Relaxed structures from a DFT study of Ga on Al's site next to interstitial H in AlN (P63mc)

They can include metastable forms, forms that only their symmetry keeps from distorting, and reference structures, such as a clean host or a free molecule. Many lattices were held, and may come from another functional. Learned potentials proposed many of the starting structures, and made any amorphous part.

A supercell with the defect (79 Al, 1 Ga, 1 H and 80 N atoms, charge -1), relaxed in r2SCAN:
161
Lattice="-12.4285 0 0 6.2142 -5.3817 9.9579 -1.5536 13.4542 0" pbc="T T T"
Al -12.435 1.797 0.018
Al -9.301 1.812 0.016
Al -6.214 1.792 -0.001
Al -3.121 1.802 0.013
Al -1.558 9.839 0.018
Ga -12.437 12.562 0.02
Al -3.113 12.56 0.019
N -7.773 -0.894 1.898
N -4.657 -0.894 1.898
N -1.558 -0.903 1.922
N -9.312 1.803 1.92
N -6.216 1.795 1.903
N -3.117 1.8 1.917
N 0 1.796 1.921
N -10.874 4.48 1.895
N -7.766 4.486 1.892
N -4.663 4.481 1.893
N -1.554 4.486 1.9
N -9.323 7.174 1.887
N -6.212 7.175 1.886
N -3.106 7.176 1.893
N -0.001 7.177 1.894
N -10.876 9.867 1.895
N -7.768 9.87 1.888
N -4.659 9.867 1.894
N -1.553 9.852 1.921
N -10.871 -0.9 1.983
Al -10.869 0.907 2.506
Al -7.766 0.898 2.498
Al -4.664 0.899 2.496
Al -1.558 0.896 2.492
Al -9.316 3.596 2.498
Al -6.217 3.591 2.492
Al -3.109 3.591 2.492
Al 0 3.589 2.494
Al -10.879 6.275 2.474
Al -7.766 6.28 2.477
Al -4.657 6.276 2.474
Al -1.553 6.28 2.487
Al -9.322 8.969 2.478
Al -6.214 8.97 2.478
Al -3.112 8.966 2.499
Al 0.005 8.968 2.502
Al -1.56 11.649 2.507
Al -10.866 11.652 2.512
Al -7.768 11.667 2.476
Al -4.665 11.655 2.5
N -9.311 -1.804 4.409
N -6.215 -1.773 4.362
N -3.114 -1.801 4.399
N -0.002 -1.801 4.407
N -7.767 0.903 4.396
N -4.664 0.902 4.395
N -1.555 0.892 4.396
N 1.559 0.9 4.407
N -9.317 3.599 4.397
N -6.218 3.596 4.391
N -3.104 3.588 4.39
N -0.001 3.586 4.393
N -7.767 6.284 4.363
N -4.645 6.27 4.36
N -1.552 6.279 4.385
N 1.539 6.269 4.36
N -9.319 8.969 4.364
N -6.217 8.969 4.364
N -3.114 8.969 4.398
N 0.008 8.969 4.401
Al -9.334 7.169 4.95
Al -7.763 -0.893 4.986
Al -4.665 -0.895 4.982
Al -1.559 -0.906 4.986
Al 1.559 -0.903 4.983
Al -9.318 1.805 4.987
Al -6.216 1.804 4.986
Al -3.107 1.794 4.979
Al -0.001 1.791 4.982
Al -7.767 4.51 5.002
Al -4.659 4.487 4.975
Al -1.553 4.487 4.98
Al 1.552 4.488 4.98
Al -6.201 7.169 4.951
Al -3.107 7.173 4.977
Al 0.003 7.173 4.98
Al -7.769 9.883 4.951
Al -4.68 9.854 5.005
Al -1.553 9.858 4.991
Al 1.575 9.852 5.012
N -6.217 -3.496 6.804
N -9.399 7.134 6.802
N -6.137 7.131 6.805
N -3.144 -3.612 6.897
N 0.001 -3.598 6.888
N 3.147 -3.613 6.906
N -7.772 -0.875 6.883
N -4.658 -0.878 6.88
N -1.559 -0.91 6.884
N 1.561 -0.905 6.884
N -6.217 1.811 6.884
N -3.103 1.791 6.878
N -0.002 1.784 6.881
N 3.108 1.81 6.884
N -7.768 4.533 6.894
N -4.649 4.47 6.871
N -1.552 4.481 6.88
N 1.542 4.473 6.878
N -3.091 7.171 6.873
N -0.011 7.17 6.878
Al -4.642 6.268 7.445
Al -6.216 -1.774 7.459
Al -3.123 -1.817 7.468
Al 0.001 -1.803 7.466
Al 3.123 -1.815 7.47
Al -7.77 0.911 7.47
Al -4.662 0.907 7.467
Al -1.556 0.885 7.465
Al 1.56 0.894 7.464
Al -6.226 3.618 7.468
Al -3.104 3.583 7.466
Al -0.001 3.58 7.466
Al 3.119 3.616 7.469
Al -1.552 6.279 7.469
Al 1.54 6.271 7.456
Al -7.771 6.422 7.499
Al -9.196 8.897 7.508
Al -6.338 8.902 7.499
Al -3.129 8.966 7.469
Al 0.022 8.966 7.471
H -7.764 8.071 8.081
N -4.62 6.255 9.345
N -1.549 -4.483 9.374
N 1.549 -4.483 9.374
N 4.63 -4.467 9.435
N -4.631 -4.415 9.412
N -6.218 -1.789 9.367
N -3.101 -1.782 9.37
N 0 -1.795 9.367
N 3.105 -1.787 9.373
N -4.661 0.897 9.368
N -1.551 0.898 9.363
N 1.553 0.895 9.364
N 4.66 0.9 9.37
N -6.211 3.584 9.371
N -3.103 3.583 9.365
N 0.001 3.588 9.365
N 3.101 3.579 9.37
N -7.813 6.217 9.412
N -1.549 6.28 9.37
N 1.55 6.279 9.365
Al 0.001 1.795 9.948
Al -4.661 -0.901 9.953
Al -1.551 -0.894 9.952
Al 1.552 -0.898 9.952
Al 4.66 -0.896 9.956
Al -6.213 1.795 9.954
Al -3.106 1.791 9.95
Al 3.104 1.792 9.953
Al -4.659 4.479 9.955
Al -1.553 4.486 9.951
Al 1.557 4.488 9.953
Al -3.103 7.178 9.956
Al 0.005 7.178 9.956
